Relaxed structures from a DFT study of the Si-terminated fluorite CoSi2(111) / 14.7 O atoms per nm² / Si-terminated fluorite CoSi2(111) junction

They can include metastable forms and reference structures, such as a clean host or a free molecule. Learned potentials proposed many of the starting structures, and made any amorphous part.

The stack (Co40O9Si80), relaxed in r2SCAN under constraints:
129
Lattice="6.5102 0 0 -3.2551 9.3966 0 0 0 42" pbc="T T F"
Si 2.17 0 6.5
Si 5.425 1.879 6.5
Si 2.17 3.759 6.5
Si -1.085 5.638 6.5
Si 2.17 7.517 6.5
Co 0 0 7.267
Co 3.255 1.879 7.267
Co 0 3.759 7.267
Co 3.255 5.638 7.267
Co 0 7.517 7.267
Si 4.34 0 8.034
Si 1.085 1.879 8.034
Si 4.34 3.759 8.034
Si 1.085 5.638 8.034
Si -2.17 7.517 8.034
Si 0 0 9.569
Si 3.255 1.879 9.569
Si 0 3.759 9.569
Si 3.255 5.638 9.569
Si 0 7.517 9.569
Co 4.34 0 10.336
Co 1.085 1.879 10.336
Co 4.34 3.759 10.336
Co 1.085 5.638 10.336
Co -2.17 7.517 10.336
Si 2.17 0 11.103
Si 5.425 1.879 11.103
Si 2.17 3.759 11.103
Si -1.085 5.638 11.103
Si 2.17 7.517 11.103
Si 1.076 1.882 12.637
Si 4.33 3.785 12.635
Si 1.074 5.657 12.559
Si -2.174 7.503 12.558
Si 1.072 9.379 12.638
Co 5.383 1.893 13.382
Co 2.127 3.787 13.442
Co -1.132 9.362 13.425
Co -1.042 5.687 13.485
Co 2.209 7.478 13.467
Si 3.215 1.877 14.124
Si 3.318 5.59 14.129
Si 6.433 0.063 14.162
Si -0.087 3.709 14.208
Si 0.07 7.582 14.196
Co 1.166 5.62 14.944
Co -2.119 7.508 14.95
Si 2.111 0.057 15.724
Si 5.405 1.925 15.707
Si 2.071 3.675 15.772
Si -1.023 5.708 15.826
Si 2.193 7.449 15.788
Co 3.212 1.882 16.403
Co 3.189 9.317 16.513
Co -0.074 3.84 16.586
Si 4.296 0.067 17.119
Si 1.034 1.867 17.104
Si 4.464 3.182 17.83
O 3.71 4.554 18.338
O 0.368 8.672 18.36
Si 0.494 4.782 18.582
Si -2.797 8.53 18.58
O 1.211 6.27 18.709
O -2.105 7.037 18.701
O 4.833 2.283 19.204
O 1.368 0.238 19.436
O 1.434 3.713 19.428
Si 4.207 5.612 19.522
Si 0.951 7.677 19.561
O -0.745 4.987 19.726
O 2.468 8.394 19.717
Si 4.852 2.075 20.84
Si 2.001 0.127 20.955
Si 1.95 3.891 20.981
Co 6.108 0.119 21.467
Co -0.4 4.073 21.573
Co 3.213 5.718 21.582
Co -0.083 7.678 21.59
Co 2.789 1.999 21.946
Si 0.553 2.069 22.142
Si 1.045 5.824 22.309
Si -2.262 7.65 22.298
Si 4.081 0.147 22.39
Si 4.045 3.857 22.406
Si 6.393 0.14 23.748
Si -0.107 3.935 23.816
Si 3.165 5.804 23.894
Si -0.086 7.661 23.898
Si 3.272 2.031 24.085
Co 1.046 2.023 24.431
Co 0.998 5.769 24.633
Co -2.264 7.71 24.614
Co 4.301 0.123 24.672
Co 4.289 3.945 24.68
Si 2.082 0.158 25.401
Si 5.426 2.033 25.385
Si 2.072 3.905 25.399
Si -1.163 5.835 25.402
Si 2.097 7.636 25.402
Si 4.272 0.158 26.933
Si 1.017 2.037 26.933
Si 4.272 3.916 26.933
Si 1.017 5.796 26.933
Si -2.238 7.675 26.933
Co 2.102 0.158 27.7
Co 5.357 2.037 27.7
Co 2.102 3.916 27.7
Co -1.153 5.796 27.7
Co 2.102 7.675 27.7
Si 6.442 0.158 28.467
Si 3.187 2.037 28.467
Si -0.068 3.916 28.467
Si 3.187 5.796 28.467
Si -0.068 7.675 28.467
Si 2.102 0.158 30.002
Si 5.357 2.037 30.002
Si 2.102 3.916 30.002
Si -1.153 5.796 30.002
Si 2.102 7.675 30.002
Co 6.442 0.158 30.769
Co 3.187 2.037 30.769
Co -0.068 3.916 30.769
Co 3.187 5.796 30.769
Co -0.068 7.675 30.769
Si 4.272 0.158 31.536
Si 1.017 2.037 31.536
Si 4.272 3.916 31.536
Si 1.017 5.796 31.536
Si -2.238 7.675 31.536

One of the parted halves (Co23O9Si48), relaxed in r2SCAN with the first 30 atoms held:
80
Lattice="6.5102 0 0 -3.2551 9.3966 0 0 0 42" pbc="T T F"
Si 2.17 0 6.5
Si 5.425 1.879 6.5
Si 2.17 3.759 6.5
Si -1.085 5.638 6.5
Si 2.17 7.517 6.5
Co 0 0 7.267
Co 3.255 1.879 7.267
Co 0 3.759 7.267
Co 3.255 5.638 7.267
Co 0 7.517 7.267
Si 4.34 0 8.034
Si 1.085 1.879 8.034
Si 4.34 3.759 8.034
Si 1.085 5.638 8.034
Si -2.17 7.517 8.034
Si 0 0 9.569
Si 3.255 1.879 9.569
Si 0 3.759 9.569
Si 3.255 5.638 9.569
Si 0 7.517 9.569
Co 4.34 0 10.336
Co 1.085 1.879 10.336
Co 4.34 3.759 10.336
Co 1.085 5.638 10.336
Co -2.17 7.517 10.336
Si 2.17 0 11.103
Si 5.425 1.879 11.103
Si 2.17 3.759 11.103
Si -1.085 5.638 11.103
Si 2.17 7.517 11.103
Si 4.327 0.001 12.641
Si 1.088 1.877 12.634
Si 4.336 3.757 12.64
Si 1.092 5.642 12.637
Si -2.17 7.526 12.636
Co 2.157 0.008 13.438
Co 5.426 1.874 13.396
Co 2.169 3.752 13.414
Co -1.083 5.649 13.387
Co 2.17 7.522 13.408
Si -0.004 3.763 14.143
Si 3.25 1.878 14.193
Si 3.254 5.639 14.163
Si -0.001 7.527 14.181
Si 3.25 9.395 14.191
Si 5.409 1.864 15.604
Si -1.095 5.642 15.616
Si 2.173 3.765 15.679
Si 2.172 7.53 15.65
Si -1.093 9.391 15.716
Co 3.259 1.881 16.533
Co -0.027 3.767 16.482
Co 3.27 5.659 16.479
Co 0.017 7.496 16.505
Co 3.228 9.382 16.589
Si 1.134 1.897 17.128
Si 1.116 5.613 17.113
Si 4.268 3.794 17.192
Si -2.137 7.536 17.166
Si 1.006 9.361 17.212
Co 5.465 1.901 17.939
Co -1.083 5.684 18.052
Co 2.218 7.411 18.121
Si -0.12 3.789 18.742
Si 2.98 9.33 18.985
Si 3.641 6.106 19.45
Si 0.514 6.683 19.551
O 1.349 0.231 19.797
Si 4.692 1.597 19.842
O 3.029 4.652 20.113
Si 1.469 4.206 20.371
O 5.517 0.376 20.511
O -0.029 7.94 20.497
O 3.356 1.78 20.691
O 0.799 5.608 20.849
O 3.994 7.09 20.846
Si -1.507 8.319 20.925
Si 1.85 1.37 21.058
O 1.217 2.827 21.338
O 1.756 0.102 22.097

One of the parted halves (Co22Si42), relaxed in r2SCAN with the first 30 atoms held:
64
Lattice="6.5102 0 0 -3.2551 9.3966 0 0 0 42" pbc="T T F"
Si 1.69 1.261 30.097
Si 4.945 3.141 30.097
Si 1.69 5.02 30.097
Si -1.565 6.899 30.097
Si 1.69 8.779 30.097
Co 3.86 1.261 30.864
Co 0.605 3.141 30.864
Co 3.86 5.02 30.864
Co 0.605 6.899 30.864
Co -2.65 8.779 30.864
Si 6.03 1.261 31.631
Si 2.775 3.141 31.631
Si -0.48 5.02 31.631
Si 2.775 6.899 31.631
Si -0.48 8.779 31.631
Si 3.86 1.261 33.166
Si 0.605 3.141 33.166
Si 3.86 5.02 33.166
Si 0.605 6.899 33.166
Si -2.65 8.779 33.166
Co 6.03 1.261 33.933
Co 2.775 3.141 33.933
Co -0.48 5.02 33.933
Co 2.775 6.899 33.933
Co -0.48 8.779 33.933
Si 1.69 1.261 34.7
Si 4.945 3.141 34.7
Si 1.69 5.02 34.7
Si -1.565 6.899 34.7
Si 1.69 8.779 34.7
Si 3.021 6.414 22.255
Si -0.527 8.91 22.46
Co -1.593 7.061 23.252
Co 1.717 4.995 23.364
Si 3.924 4.937 23.936
Si 0.63 6.908 23.892
Si 3.852 1.235 24.021
Si 0.592 3.089 23.962
Si -2.705 8.854 24.035
Co 6.02 1.275 24.701
Co 2.783 3.129 24.679
Co -0.487 5.059 24.657
Co 2.781 6.9 24.681
Co -0.471 8.739 24.762
Si 1.704 1.265 25.499
Si 4.958 3.152 25.482
Si 1.688 8.771 25.512
Si 1.689 5.041 25.593
Si -1.587 6.894 25.581
Si 6.025 1.269 27.012
Si 2.788 3.134 26.994
Si -0.489 5.014 26.995
Si 2.775 6.91 27.025
Si -0.474 8.785 27.062
Co 1.687 1.278 27.786
Co 4.942 3.15 27.78
Co 1.685 5.02 27.799
Co -1.564 6.891 27.812
Co 1.702 8.784 27.799
Si 3.864 1.27 28.55
Si 0.599 3.142 28.556
Si 3.855 5.018 28.562
Si 0.609 6.904 28.564
Si -2.642 8.788 28.557

One of the parted halves (Co23O9Si49), relaxed in r2SCAN with the first 30 atoms held:
81
Lattice="6.5102 0 0 -3.2551 9.3966 0 0 0 42" pbc="T T F"
Si 2.17 0 6.5
Si 5.425 1.879 6.5
Si 2.17 3.759 6.5
Si -1.085 5.638 6.5
Si 2.17 7.517 6.5
Co 0 0 7.267
Co 3.255 1.879 7.267
Co 0 3.759 7.267
Co 3.255 5.638 7.267
Co 0 7.517 7.267
Si 4.34 0 8.034
Si 1.085 1.879 8.034
Si 4.34 3.759 8.034
Si 1.085 5.638 8.034
Si -2.17 7.517 8.034
Si 0 0 9.569
Si 3.255 1.879 9.569
Si 0 3.759 9.569
Si 3.255 5.638 9.569
Si 0 7.517 9.569
Co 4.34 0 10.336
Co 1.085 1.879 10.336
Co 4.34 3.759 10.336
Co 1.085 5.638 10.336
Co -2.17 7.517 10.336
Si 2.17 0 11.103
Si 5.425 1.879 11.103
Si 2.17 3.759 11.103
Si -1.085 5.638 11.103
Si 2.17 7.517 11.103
Si 4.346 0.002 12.636
Si 1.094 1.882 12.637
Si 4.325 3.767 12.638
Si 1.073 5.633 12.635
Si -2.166 7.517 12.639
Co 2.184 0.001 13.41
Co 5.426 1.896 13.392
Co 2.157 3.763 13.431
Co -1.096 5.642 13.422
Co 2.167 7.503 13.398
Si 0.003 0.001 14.118
Si 3.253 1.889 14.181
Si -0.007 3.768 14.188
Si 3.243 5.636 14.191
Si 0.001 7.516 14.189
Si 5.418 1.879 15.609
Si 2.155 7.513 15.638
Si 2.197 -0.001 15.672
Si 2.157 3.775 15.698
Si -1.105 5.625 15.654
Co 6.505 0 16.417
Co 3.268 1.883 16.514
Co 0.012 7.491 16.534
Co -0.022 3.779 16.579
Co 3.211 5.623 16.58
Si 1.142 1.907 17.091
Si -2.114 7.558 17.12
Si 1.055 5.674 17.245
Si 1.031 9.37 17.216
Si 4.268 3.699 17.287
Co 5.49 1.782 17.978
Co -1.184 5.61 18.075
Co 2.384 7.614 18.109
Si 0.35 0.122 18.65
Si -0.228 3.677 18.879
Si 3.211 5.711 18.858
Si 2.41 0.577 19.997
O 2.348 4.877 19.996
Si -1.065 6.89 20.027
Si 4.801 1.236 20.157
O -0.357 8.394 20.165
Si 2.56 7.745 20.512
O -0.259 5.798 20.917
O -2.419 7.267 20.867
O 2.185 9.276 20.92
O 1.522 1.551 21.025
Si 0.465 2.806 21.002
Si 1.277 5.371 21.197
O 5.428 2.334 21.277
O 1.861 6.786 21.679
O 1.068 3.964 22

One of the parted halves (Co22Si41), relaxed in r2SCAN with the first 30 atoms held:
63
Lattice="6.5102 0 0 -3.2551 9.3966 0 0 0 42" pbc="T T F"
Si 1.69 1.261 30.097
Si 4.945 3.141 30.097
Si 1.69 5.02 30.097
Si -1.565 6.899 30.097
Si 1.69 8.779 30.097
Co 3.86 1.261 30.864
Co 0.605 3.141 30.864
Co 3.86 5.02 30.864
Co 0.605 6.899 30.864
Co -2.65 8.779 30.864
Si 6.03 1.261 31.631
Si 2.775 3.141 31.631
Si -0.48 5.02 31.631
Si 2.775 6.899 31.631
Si -0.48 8.779 31.631
Si 3.86 1.261 33.166
Si 0.605 3.141 33.166
Si 3.86 5.02 33.166
Si 0.605 6.899 33.166
Si -2.65 8.779 33.166
Co 6.03 1.261 33.933
Co 2.775 3.141 33.933
Co -0.48 5.02 33.933
Co 2.775 6.899 33.933
Co -0.48 8.779 33.933
Si 1.69 1.261 34.7
Si 4.945 3.141 34.7
Si 1.69 5.02 34.7
Si -1.565 6.899 34.7
Si 1.69 8.779 34.7
Si 2.961 6.521 22.333
Co 1.697 4.996 23.372
Co -1.617 6.952 23.363
Si 3.925 4.929 23.893
Si 0.619 6.951 23.856
Si 0.582 3.085 23.969
Si -2.657 8.851 23.988
Si 3.872 1.261 24.135
Co 6.038 1.264 24.714
Co 2.786 3.152 24.688
Co -0.486 5.041 24.676
Co 2.755 6.889 24.707
Co -0.47 8.77 24.69
Si 1.707 1.268 25.49
Si 4.966 3.152 25.497
Si 1.698 8.764 25.492
Si 1.674 5.049 25.6
Si -1.602 6.886 25.596
Si 6.025 1.264 27.017
Si 2.787 3.134 27.002
Si -0.487 5.017 27.006
Si 2.769 6.91 27.039
Si -0.469 8.791 27.002
Co 1.69 1.265 27.782
Co 4.944 3.152 27.789
Co 1.689 5.015 27.807
Co -1.557 6.908 27.805
Co 1.69 8.784 27.794
Si 3.862 1.268 28.543
Si 0.601 3.137 28.554
Si 3.862 5.027 28.564
Si 0.61 6.903 28.563
Si -2.649 8.789 28.559

One of the parted halves (Co23O8Si48), relaxed in r2SCAN with the first 30 atoms held:
79
Lattice="6.5102 0 0 -3.2551 9.3966 0 0 0 42" pbc="T T F"
Si 2.17 0 6.5
Si 5.425 1.879 6.5
Si 2.17 3.759 6.5
Si -1.085 5.638 6.5
Si 2.17 7.517 6.5
Co 0 0 7.267
Co 3.255 1.879 7.267
Co 0 3.759 7.267
Co 3.255 5.638 7.267
Co 0 7.517 7.267
Si 4.34 0 8.034
Si 1.085 1.879 8.034
Si 4.34 3.759 8.034
Si 1.085 5.638 8.034
Si -2.17 7.517 8.034
Si 0 0 9.569
Si 3.255 1.879 9.569
Si 0 3.759 9.569
Si 3.255 5.638 9.569
Si 0 7.517 9.569
Co 4.34 0 10.336
Co 1.085 1.879 10.336
Co 4.34 3.759 10.336
Co 1.085 5.638 10.336
Co -2.17 7.517 10.336
Si 2.17 0 11.103
Si 5.425 1.879 11.103
Si 2.17 3.759 11.103
Si -1.085 5.638 11.103
Si 2.17 7.517 11.103
Si 4.34 0.007 12.639
Si 1.097 1.888 12.636
Si 4.331 3.759 12.636
Si 1.076 5.636 12.635
Si -2.169 7.514 12.637
Co 2.171 0.001 13.409
Co 5.436 1.891 13.397
Co 2.166 3.766 13.428
Co -1.095 5.636 13.419
Co 2.164 7.513 13.397
Si 0 0 14.146
Si 3.255 1.886 14.17
Si 0.005 3.763 14.185
Si 3.244 5.644 14.187
Si -0.007 7.518 14.181
Si 5.424 1.874 15.618
Si -1.107 5.613 15.638
Si 2.153 7.516 15.628
Si 2.174 3.774 15.7
Si -1.076 9.392 15.671
Co 3.275 1.884 16.488
Co -0.008 7.491 16.507
Co 3.235 9.388 16.487
Co 0.019 3.741 16.573
Co 3.214 5.666 16.574
Si 1.157 1.867 17.105
Si 4.267 0.011 17.185
Si 1.07 5.647 17.205
Si -2.125 7.57 17.178
Si 4.274 3.724 17.262
Co 5.516 1.854 18.02
Co -1.159 5.572 17.971
Co 2.122 7.576 18.078
Si -3.212 9.391 18.752
Si -0.147 3.791 18.882
Si 3.381 5.897 18.9
O 2.996 1.549 19.939
O 2.689 4.9 20.043
Si 0.925 7.936 20.049
Si 4.615 1.414 20.055
Si 1.83 0.434 20.201
O -0.673 8.396 20.331
Si 1.164 5.044 20.606
O 1.642 9.293 20.721
O 0.935 6.585 21.026
Si 0.259 2.686 21.099
O 5.176 2.43 21.26
O 1.029 1.284 21.391
O 0.868 4.008 21.855

One of the parted halves (Co22OSi42), relaxed in r2SCAN with the first 30 atoms held:
65
Lattice="6.5102 0 0 -3.2551 9.3966 0 0 0 42" pbc="T T F"
Si 1.69 1.261 30.097
Si 4.945 3.141 30.097
Si 1.69 5.02 30.097
Si -1.565 6.899 30.097
Si 1.69 8.779 30.097
Co 3.86 1.261 30.864
Co 0.605 3.141 30.864
Co 3.86 5.02 30.864
Co 0.605 6.899 30.864
Co -2.65 8.779 30.864
Si 6.03 1.261 31.631
Si 2.775 3.141 31.631
Si -0.48 5.02 31.631
Si 2.775 6.899 31.631
Si -0.48 8.779 31.631
Si 3.86 1.261 33.166
Si 0.605 3.141 33.166
Si 3.86 5.02 33.166
Si 0.605 6.899 33.166
Si -2.65 8.779 33.166
Co 6.03 1.261 33.933
Co 2.775 3.141 33.933
Co -0.48 5.02 33.933
Co 2.775 6.899 33.933
Co -0.48 8.779 33.933
Si 1.69 1.261 34.7
Si 4.945 3.141 34.7
Si 1.69 5.02 34.7
Si -1.565 6.899 34.7
Si 1.69 8.779 34.7
O 4.908 4.063 21.954
Si -0.389 5.159 22.353
Si 2.934 6.611 22.376
Si 3.966 4.56 23.285
Co 1.633 5.001 23.253
Co -1.604 6.861 23.337
Si 0.602 3.085 24.016
Si 0.616 6.978 23.953
Si -2.645 8.834 23.996
Si 3.881 1.287 24.121
Co 6.051 1.253 24.714
Co 2.801 3.215 24.673
Co -0.536 5.055 24.72
Co 2.746 6.869 24.705
Co -0.471 8.79 24.687
Si 1.724 1.289 25.488
Si 4.966 3.15 25.493
Si 1.717 8.765 25.496
Si 1.613 5.052 25.572
Si -1.6 6.903 25.597
Si 6.034 1.263 27.014
Si 2.788 3.144 27.002
Si -0.495 5.022 27.042
Si 2.769 6.907 27.042
Si -0.468 8.791 27.002
Co 1.698 1.269 27.778
Co 4.944 3.142 27.79
Co 1.691 5.014 27.803
Co -1.563 6.917 27.816
Co 1.691 8.785 27.791
Si 3.864 1.265 28.547
Si 0.606 3.137 28.556
Si 3.86 5.024 28.564
Si 0.611 6.904 28.563
Si -2.65 8.8 28.557

One of the parted halves (Co23O9Si48), relaxed in r2SCAN with the first 30 atoms held:
80
Lattice="6.5102 0 0 -3.2551 9.3966 0 0 0 42" pbc="T T F"
Si 2.17 0 6.5
Si 5.425 1.879 6.5
Si 2.17 3.759 6.5
Si -1.085 5.638 6.5
Si 2.17 7.517 6.5
Co 0 0 7.267
Co 3.255 1.879 7.267
Co 0 3.759 7.267
Co 3.255 5.638 7.267
Co 0 7.517 7.267
Si 4.34 0 8.034
Si 1.085 1.879 8.034
Si 4.34 3.759 8.034
Si 1.085 5.638 8.034
Si -2.17 7.517 8.034
Si 0 0 9.569
Si 3.255 1.879 9.569
Si 0 3.759 9.569
Si 3.255 5.638 9.569
Si 0 7.517 9.569
Co 4.34 0 10.336
Co 1.085 1.879 10.336
Co 4.34 3.759 10.336
Co 1.085 5.638 10.336
Co -2.17 7.517 10.336
Si 2.17 0 11.103
Si 5.425 1.879 11.103
Si 2.17 3.759 11.103
Si -1.085 5.638 11.103
Si 2.17 7.517 11.103
Si 4.33 0.003 12.638
Si 1.09 1.885 12.633
Si 4.344 3.758 12.632
Si 1.085 5.653 12.638
Si -2.175 7.516 12.639
Co 5.434 1.876 13.414
Co 2.169 3.77 13.401
Co -1.084 5.642 13.406
Co 2.168 7.531 13.419
Co -1.102 9.394 13.412
Si 3.241 1.881 14.142
Si 0.018 3.759 14.183
Si 3.24 5.643 14.18
Si -0.01 7.536 14.201
Si -3.242 9.392 14.211
Si 5.517 1.868 15.62
Si -1.091 5.618 15.598
Si 2.161 0.023 15.704
Si 2.158 3.741 15.682
Si 2.165 7.547 15.664
Co 3.298 1.885 16.399
Co 3.197 5.657 16.529
Co 0.002 7.54 16.526
Co 0.061 3.734 16.554
Co -3.207 9.378 16.621
Si 4.263 0.021 17.225
Si 4.249 3.741 17.181
Si 1.065 5.638 17.207
Si -2.115 7.569 17.339
Si 1.248 1.872 17.504
Co -1.108 5.605 17.824
Co 5.451 1.939 17.88
Co 2.165 7.468 18.082
Si 6.144 0.117 18.845
Si 3.43 5.635 18.82
Si -0.36 3.826 18.898
O 1.929 1.755 19.067
O 1.252 7.571 20.073
O 0.675 4.163 20.152
Si 2.226 4.528 20.536
Si 2.326 1.671 20.624
O 3.57 0.626 20.801
O -1.329 7.941 20.839
Si -2.68 8.888 20.89
Si 0.18 8.433 21.012
O 2.778 3.123 21.177
O 1.114 0.942 21.491
Si 2.182 7.289 21.505
O 2.327 5.69 21.715
O 0.946 7.948 22.387

One of the parted halves (Co22Si42), relaxed in r2SCAN with the first 30 atoms held:
64
Lattice="6.5102 0 0 -3.2551 9.3966 0 0 0 42" pbc="T T F"
Si 1.69 1.261 30.097
Si 4.945 3.141 30.097
Si 1.69 5.02 30.097
Si -1.565 6.899 30.097
Si 1.69 8.779 30.097
Co 3.86 1.261 30.864
Co 0.605 3.141 30.864
Co 3.86 5.02 30.864
Co 0.605 6.899 30.864
Co -2.65 8.779 30.864
Si 6.03 1.261 31.631
Si 2.775 3.141 31.631
Si -0.48 5.02 31.631
Si 2.775 6.899 31.631
Si -0.48 8.779 31.631
Si 3.86 1.261 33.166
Si 0.605 3.141 33.166
Si 3.86 5.02 33.166
Si 0.605 6.899 33.166
Si -2.65 8.779 33.166
Co 6.03 1.261 33.933
Co 2.775 3.141 33.933
Co -0.48 5.02 33.933
Co 2.775 6.899 33.933
Co -0.48 8.779 33.933
Si 1.69 1.261 34.7
Si 4.945 3.141 34.7
Si 1.69 5.02 34.7
Si -1.565 6.899 34.7
Si 1.69 8.779 34.7
Si -0.274 5.428 22.273
Si 2.983 6.498 22.273
Co 1.652 5.015 23.294
Co -1.601 6.913 23.296
Si 0.587 3.076 23.984
Si 3.889 4.929 23.979
Si 0.635 7 23.976
Si -2.668 8.851 23.985
Si 3.856 1.267 24.134
Co 6.025 1.265 24.7
Co 2.762 3.154 24.709
Co -0.483 5.042 24.68
Co 2.773 6.884 24.681
Co -0.492 8.772 24.709
Si 1.692 1.264 25.502
Si 4.959 3.148 25.502
Si 1.703 8.777 25.501
Si 1.668 5.042 25.591
Si -1.589 6.884 25.591
Si 6.031 1.265 27.016
Si 2.781 3.135 27.016
Si -0.486 5.021 27.027
Si 2.768 6.907 27.027
Si -0.475 8.793 27.016
Co 1.689 1.266 27.79
Co 4.944 3.147 27.788
Co 1.69 5.019 27.807
Co -1.566 6.909 27.807
Co 1.688 8.781 27.788
Si 3.863 1.265 28.549
Si 0.602 3.138 28.557
Si 3.86 5.022 28.561
Si 0.604 6.904 28.561
Si -2.655 8.79 28.556

One of the parted halves (Co23O7Si48), relaxed in r2SCAN with the first 30 atoms held:
78
Lattice="6.5102 0 0 -3.2551 9.3966 0 0 0 42" pbc="T T F"
Si 2.17 0 6.5
Si 5.425 1.879 6.5
Si 2.17 3.759 6.5
Si -1.085 5.638 6.5
Si 2.17 7.517 6.5
Co 0 0 7.267
Co 3.255 1.879 7.267
Co 0 3.759 7.267
Co 3.255 5.638 7.267
Co 0 7.517 7.267
Si 4.34 0 8.034
Si 1.085 1.879 8.034
Si 4.34 3.759 8.034
Si 1.085 5.638 8.034
Si -2.17 7.517 8.034
Si 0 0 9.569
Si 3.255 1.879 9.569
Si 0 3.759 9.569
Si 3.255 5.638 9.569
Si 0 7.517 9.569
Co 4.34 0 10.336
Co 1.085 1.879 10.336
Co 4.34 3.759 10.336
Co 1.085 5.638 10.336
Co -2.17 7.517 10.336
Si 2.17 0 11.103
Si 5.425 1.879 11.103
Si 2.17 3.759 11.103
Si -1.085 5.638 11.103
Si 2.17 7.517 11.103
Si 4.337 0.004 12.639
Si 1.096 1.885 12.629
Si 4.33 3.758 12.634
Si 1.078 5.635 12.631
Si -2.17 7.517 12.635
Co 2.168 0.004 13.422
Co 5.433 1.887 13.394
Co 2.164 3.762 13.432
Co -1.097 5.637 13.414
Co 2.165 7.51 13.404
Si 6.505 0 14.147
Si 3.255 1.885 14.172
Si -0.003 3.763 14.171
Si 3.246 5.639 14.185
Si -0.006 7.517 14.173
Si 5.409 1.87 15.602
Si -1.1 5.627 15.633
Si 2.154 7.517 15.629
Si 2.174 3.769 15.695
Si -1.076 9.394 15.68
Co 6.477 0.011 16.509
Co 3.28 1.885 16.512
Co 0 7.48 16.509
Co -0.018 3.75 16.56
Co 3.242 5.66 16.58
Si 1.161 1.876 17.121
Si -2.15 7.577 17.117
Si 4.282 3.762 17.215
Si 1.1 5.593 17.179
Si 1.013 9.385 17.158
Co 5.487 1.876 18.014
Co -1.101 5.689 18.033
Co 2.08 7.491 18.076
Si -0.014 3.818 18.831
Si 3.18 9.304 18.782
Si 3.435 5.907 18.951
Si 0.157 7.063 19.461
Si 4.44 1.827 19.811
O 2.915 1.443 20.057
Si 1.773 0.255 20.168
O 2.926 4.897 20.193
O -0.623 8.289 20.318
Si 1.333 4.738 20.537
O 0.676 6.188 20.803
Si 0.204 2.449 21.053
O 5.091 2.268 21.266
O 0.897 1.007 21.38
O 1.006 3.679 21.773

One of the parted halves (Co22O2Si42), relaxed in r2SCAN with the first 30 atoms held:
66
Lattice="6.5102 0 0 -3.2551 9.3966 0 0 0 42" pbc="T T F"
Si 1.69 1.261 30.097
Si 4.945 3.141 30.097
Si 1.69 5.02 30.097
Si -1.565 6.899 30.097
Si 1.69 8.779 30.097
Co 3.86 1.261 30.864
Co 0.605 3.141 30.864
Co 3.86 5.02 30.864
Co 0.605 6.899 30.864
Co -2.65 8.779 30.864
Si 6.03 1.261 31.631
Si 2.775 3.141 31.631
Si -0.48 5.02 31.631
Si 2.775 6.899 31.631
Si -0.48 8.779 31.631
Si 3.86 1.261 33.166
Si 0.605 3.141 33.166
Si 3.86 5.02 33.166
Si 0.605 6.899 33.166
Si -2.65 8.779 33.166
Co 6.03 1.261 33.933
Co 2.775 3.141 33.933
Co -0.48 5.02 33.933
Co 2.775 6.899 33.933
Co -0.48 8.779 33.933
Si 1.69 1.261 34.7
Si 4.945 3.141 34.7
Si 1.69 5.02 34.7
Si -1.565 6.899 34.7
Si 1.69 8.779 34.7
O 4.736 3.963 21.868
O 3.463 1.792 22.39
Si -0.683 5.06 22.488
Si 3.118 6.264 22.487
Si 3.334 3.438 22.604
Co 1.558 4.867 23.13
Co -1.54 6.975 23.332
Si 0.65 6.949 23.927
Si -2.615 8.873 23.943
Si 3.846 1.301 23.968
Si 0.552 3.073 24.073
Co 6.046 1.214 24.727
Co -0.549 5.054 24.745
Co 2.778 6.734 24.68
Co -0.443 8.788 24.678
Co 2.794 3.33 24.806
Si 1.744 8.707 25.447
Si 1.767 1.314 25.464
Si 4.947 3.105 25.482
Si 1.55 5.06 25.558
Si -1.605 6.878 25.586
Si 6.024 1.264 27.008
Si 2.772 6.901 27.035
Si -0.459 8.795 26.979
Si 2.79 3.131 27.083
Si -0.499 5.014 27.067
Co 1.691 1.25 27.768
Co 4.953 3.132 27.809
Co 1.694 5.022 27.806
Co -1.56 6.924 27.805
Co 1.697 8.774 27.772
Si 3.865 1.244 28.547
Si 0.616 3.129 28.559
Si 3.865 5.029 28.572
Si 0.609 6.905 28.561
Si -2.652 8.794 28.561
